Relaxed crystal structures

In2SiO5 (C2/c), relaxed in r2SCAN+rVV10:
{"group": "C2/c", "cell": {"a": 13.764, "b": 6.547, "c": 10.261, "beta": 121.1}, "sites": [["In", "8f", 0.5461, 0.7556, 0.4871], ["In", "8f", 0.1437, 0.3871, 0.8437], ["Si", "8f", 0.3211, 0.5954, 0.1911], ["O", "8f", 0.4209, 0.5314, 0.3617], ["O", "8f", 0.3674, 0.7878, 0.1374], ["O", "8f", 0.2069, 0.6586, 0.191], ["O", "8f", 0.2995, 0.4143, 0.071], ["O", "8f", 0.0108, 0.4141, 0.8888]]}

In2SiO5 (P-1), relaxed in r2SCAN+rVV10:
{"group": "P-1", "cell": {"a": 7.65, "b": 8.581, "c": 6.274, "alpha": 90.85, "beta": 101.1, "gamma": 105.55}, "sites": [["In", "2i", 0.3567, 0.7061, 0.4683], ["In", "2i", 0.303, 0.7017, 0.9544], ["In", "2i", 0.1012, 0.372, 0.6323], ["In", "2i", 0.1331, 0.9443, 0.1881], ["Si", "2i", 0.2941, 0.0592, 0.7178], ["Si", "2i", 0.2809, 0.3352, 0.1764], ["O", "2i", 0.1059, 0.1716, 0.1253], ["O", "2i", 0.1362, 0.6996, 0.1961], ["O", "2i", 0.273, 0.4456, 0.9674], ["O", "2i", 0.2894, 0.9503, 0.9283], ["O", "2i", 0.1124, 0.1304, 0.6676], ["O", "2i", 0.1324, 0.6269, 0.6397], ["O", "2i", 0.2857, 0.4366, 0.4022], ["O", "2i", 0.3025, 0.9533, 0.5044], ["O", "2i", 0.4725, 0.2758, 0.2232], ["O", "2i", 0.4764, 0.2181, 0.7606]]}

In2SiO5 (Pnnm), relaxed in r2SCAN+rVV10:
{"group": "Pnnm", "cell": {"a": 8.422, "b": 8.596, "c": 6.26}, "sites": [["In", "4e", 0, 0, 0.2424], ["In", "4g", 0.3581, 0.1387, 0.5], ["Si", "4g", 0.2446, 0.2565, 0], ["O", "4g", 0.4019, 0.3688, 0.5], ["O", "4g", 0.4138, 0.3551, 0], ["O", "4g", 0.1111, 0.3951, 0], ["O", "8h", 0.2245, 0.1482, 0.2141]]}

InGa2O4F (R-3m), relaxed in r2SCAN+rVV10:
{"group": "R-3m", "cell": {"a": 3.272, "c": 29.766}, "sites": [["In", "3a", 0, 0, 0], ["Ga", "6c", 0, 0, 0.4353], ["O", "6c", 0, 0, 0.3694], ["O", "6c", 0, 0, 0.1026], ["F", "3b", 0, 0, 0.5]]}

InGa2O4F (R3m), relaxed in r2SCAN+rVV10:
{"group": "R3m", "cell": {"a": 3.235, "c": 32.259}, "sites": [["In", "3a", 0, 0, 0], ["Ga", "3a", 0, 0, 0.4552], ["Ga", "3a", 0, 0, 0.5632], ["F", "3a", 0, 0, 0.3719], ["O", "3a", 0, 0, 0.6419], ["O", "3a", 0, 0, 0.1043], ["O", "3a", 0, 0, 0.9124], ["O", "3a", 0, 0, 0.5091]]}

In2GaO4F (Pnma), relaxed in r2SCAN:
{"group": "Pnma", "cell": {"a": 7.217, "b": 3.449, "c": 15.184}, "sites": [["In", "4c", 0.1084, 0.25, 0.0859], ["In", "4c", 0.362, 0.75, 0.2373], ["Ga", "4c", 0.1393, 0.25, 0.4133], ["O", "4c", 0.2875, 0.25, 0.3167], ["O", "4c", 0.3445, 0.25, 0.4947], ["O", "4c", 0.4053, 0.25, 0.1449], ["O", "4c", 0.0945, 0.75, 0.1751], ["F", "4c", 0.0807, 0.75, 0.4565]]}

In2AlO4F (Pnma), relaxed in r2SCAN+rVV10:
{"group": "Pnma", "cell": {"a": 7.14, "b": 3.371, "c": 15.031}, "sites": [["In", "4c", 0.1097, 0.25, 0.0834], ["In", "4c", 0.3552, 0.75, 0.2371], ["Al", "4c", 0.1344, 0.25, 0.4124], ["O", "4c", 0.2663, 0.25, 0.3153], ["O", "4c", 0.3368, 0.25, 0.4906], ["O", "4c", 0.4024, 0.25, 0.1412], ["O", "4c", 0.085, 0.75, 0.1727], ["F", "4c", 0.0844, 0.75, 0.4502]]}

In4GaO6(PO4) (P-1), relaxed in r2SCAN:
{"group": "P-1", "cell": {"a": 7.801, "b": 8.718, "c": 6.351, "alpha": 90.52, "beta": 100.69, "gamma": 105.05}, "sites": [["In", "2i", 0.356, 0.7129, 0.4701], ["In", "2i", 0.2951, 0.6964, 0.9659], ["In", "2i", 0.0947, 0.3689, 0.6317], ["In", "2i", 0.1425, 0.9461, 0.2116], ["Ga", "2i", 0.3026, 0.0637, 0.7363], ["P", "2i", 0.2863, 0.3382, 0.1881], ["O", "2i", 0.1327, 0.1834, 0.1516], ["O", "2i", 0.1307, 0.6914, 0.2044], ["O", "2i", 0.2684, 0.4379, 0.9904], ["O", "2i", 0.2853, 0.9382, 0.9638], ["O", "2i", 0.0972, 0.136, 0.6689], ["O", "2i", 0.1437, 0.6174, 0.649], ["O", "2i", 0.2809, 0.4315, 0.3948], ["O", "2i", 0.3145, 0.945, 0.5038], ["O", "2i", 0.4732, 0.2972, 0.2251], ["O", "2i", 0.4874, 0.2492, 0.7647]]}
